Relaxed surfaces of SrNb2O4 (Pbcm)

Miller indices refer to the conventional cell with roughly a = 5.9 Å, b = 5.1 Å, c = 12.6 Å. A slab's termination, or an adsorbate's site, needn't be the most stable one. Unless it was free, the lattice is the bulk crystal's, which may come from another functional.

A (001) slab (8 Nb, 16 O and 4 Sr atoms), relaxed in r2SCAN with the first 10 atoms held:
28
Lattice="5.1124 0 0 0 5.8643 0 0 0 26.1475" pbc="T T F"
Nb 3.139 0.745 10.841
Nb 0.575 2.196 10.841
Nb 3.132 3.668 10.841
Nb 0.583 5.119 10.841
O 2.298 2.232 12.118
O 4.854 3.632 12.118
O 4.823 0.696 12.166
O 2.267 5.168 12.166
Sr 1.278 1.207 13.982
Sr 3.834 4.658 13.982
Sr 1.096 1.404 7.698
Sr 3.652 4.46 7.698
O 4.836 0.704 9.527
O 2.286 2.23 9.541
O 4.842 3.634 9.541
O 2.28 5.16 9.527
O 2.857 0.695 15.764
O 0.276 2.238 15.831
O 2.832 3.626 15.831
O 0.301 5.169 15.764
Nb 4.531 0.752 17.106
Nb 2.004 2.21 17.131
Nb 4.561 3.654 17.131
Nb 1.975 5.112 17.106
O 2.846 0.707 18.245
O 0.29 5.157 18.245
O 0.293 2.187 18.273
O 2.85 3.677 18.273
